Relaxed surfaces of Mg4Se2BiI (I-4)

Miller indices refer to the conventional cell with roughly a = 6.3 Å, c = 12.5 Å. A slab's termination, or an adsorbate's site, needn't be the most stable one. Unless it was free, the lattice is the bulk crystal's, which may come from another functional.

A (102) slab (5 Bi, 5 I, 20 Mg and 10 Se atoms), relaxed in r2SCAN with the first 8 atoms held:
40
Lattice="6.3531 0 0 0 17.7387 0 0 0 23.7407" pbc="T T F"
Mg 1.701 0.045 11.663
Se 3.177 2.159 11.919
Se 3.177 6.594 11.919
I 3.177 11.029 11.919
Mg 1.336 13.405 11.92
Bi 3.177 15.463 11.919
Mg 1.476 8.553 12.015
Mg 1.841 4.374 12.078
Bi 3.565 2.13 6.958
I 3.116 15.484 7.412
Se 3.312 6.685 7.485
Se 3.279 11.167 7.471
Mg 2.265 4.447 7.724
Mg 1.712 0.409 7.965
Mg 2.187 8.894 7.981
Mg 1.967 13.081 8.252
Mg 4.901 11.137 9.423
Mg 4.508 1.98 9.618
I 0.063 4.361 9.695
Mg 4.558 6.794 9.676
Bi 0.03 8.855 9.688
Se 6.288 13.34 9.698
Se 6.304 0.036 9.764
Mg 4.949 15.561 9.791
Mg 4.859 6.705 13.925
Mg 4.597 2.189 14.098
Bi 6.297 4.35 14.118
Se 6.344 8.819 14.135
Se 0.033 13.103 14.129
I 6.33 17.53 14.14
Mg 4.621 14.976 14.271
Mg 4.899 10.983 14.595
Mg 2.315 17.454 15.746
Mg 2.006 3.974 15.84
Mg 1.826 9.083 15.882
Mg 1.988 13.099 15.87
Se 3.338 1.902 16.294
I 3.213 6.513 16.381
Se 3.251 15.281 16.377
Bi 3.426 10.994 16.987

A (100) slab (4 Bi, 4 I, 16 Mg and 8 Se atoms), relaxed in r2SCAN with the first 12 atoms held:
32
Lattice="6.3531 0 0 0 12.378 0 0 0 26.9407" pbc="T T F"
Se 0 0 11.882
Se 3.177 3.094 11.882
Bi 0 6.189 11.882
I 3.177 9.283 11.882
Mg 1.701 1.436 13.218
Mg 4.512 4.753 13.358
Mg 5.017 10.942 13.583
Mg 1.476 7.625 13.723
Bi 3.177 0 15.059
I 0 3.094 15.059
Se 3.177 6.189 15.059
Se 0 9.283 15.059
Mg 4.589 10.931 8.126
Bi 2.824 0.549 8.283
Se 3.039 6.229 8.718
I 6.259 3.163 8.775
Se 6.302 9.299 8.876
Mg 4.738 7.483 10.011
Mg 1.458 7.615 9.954
Mg 1.374 11.281 9.995
Mg 1.805 4.515 10.238
Mg 4.63 1.474 10.347
Mg 4.9 7.663 16.594
Mg 1.371 10.704 16.702
Mg 4.792 1.294 16.93
Mg 1.802 5.092 16.946
Mg 1.719 1.426 16.986
Se 3.227 3.11 18.065
Se 0.137 0.04 18.223
I 3.271 9.352 18.166
Bi 0.353 6.738 18.658
Mg 4.941 4.742 18.815

A (101) slab (3 Bi, 3 I, 12 Mg and 6 Se atoms), relaxed in r2SCAN with the first 11 atoms held:
24
Lattice="6.3531 0 0 -3.1765 6.9566 0 0 0 30.6603" pbc="T T F"
Bi 0 2.605 11.469
Mg 4.512 0.654 12.126
I 3.177 5.358 12.882
Mg 1.476 3.042 13.762
Se 3.177 1.155 14.295
Mg -1.336 6.057 15.153
Se 0 3.908 15.708
Mg 4.878 1.822 16.139
Bi 3.177 6.661 17.121
Mg 1.336 4.71 17.778
I 3.177 2.457 18.534
I 0.199 1.357 7.214
Se 3.2 4.219 8.594
Mg 2.086 6.426 8.68
Mg 1.856 2.187 9.378
Se -0.013 6.909 10.037
Mg -1.384 4.699 10.301
Mg 1.543 0.171 19.317
Se 0.041 5.227 20.023
Mg 4.825 3.299 20.878
Se -0.045 1.124 21.203
Mg 2.07 5.717 21.558
Mg 1.57 2.353 22.636
Bi 3.535 4.076 23.302

A (103) slab (6 Bi, 6 I, 24 Mg and 12 Se atoms), relaxed in r2SCAN with the first 18 atoms held:
48
Lattice="11.7986 0 0 3.4209 12.237 0 0 0 24.8409" pbc="T T F"
I 12.392 3.132 10.69
I 14.103 9.251 10.69
Mg 3.333 4.278 11.155
Mg 5.043 10.396 11.155
Bi 4.782 1.961 11.555
Bi 6.493 8.08 11.555
Mg 7.42 2.756 11.757
Mg 9.13 8.875 11.757
Se 8.971 0.79 12.42
Se 10.682 6.909 12.42
Mg 11.393 1.501 13.008
Mg 13.103 7.619 13.008
Se 3.072 5.738 13.285
Se 4.782 11.856 13.285
Mg 3.652 0.745 13.762
Mg 5.362 6.864 13.762
I 7.261 4.567 14.151
I 8.971 10.685 14.151
I 5.403 1.636 7.136
Bi 11.354 6.835 7.51
Bi 9.591 0.023 7.647
Mg 11.353 9.569 8.139
Mg 7.87 2.174 8.205
Mg 2.044 6.949 8.679
Mg 0.231 0.739 8.84
Se 3.934 5.361 8.95
Se 5.622 11.498 8.968
Mg 4.553 0.162 9.408
Se 8.22 4.242 9.781
Mg 6.208 5.912 9.842
Mg 10.456 5.765 9.985
Se 9.863 10.58 10.008
Mg 12.173 11.69 10.286
Mg 10.035 5.601 14.56
Mg 11.751 11.724 14.563
Mg 2.479 3.816 14.881
Bi 13.389 9.532 14.994
Bi 11.561 3.384 15.125
Mg 7.799 8.468 15.446
Mg 4.244 10.37 15.409
Mg 6.303 2.355 15.649
Se 5.437 8.186 15.948
Se 3.887 2.036 15.965
Mg 11.47 8.385 16.431
Se 9.452 7.03 16.619
Se 7.987 0.86 16.667
Mg 10.453 1.428 16.693
I 3.946 11.943 17.741
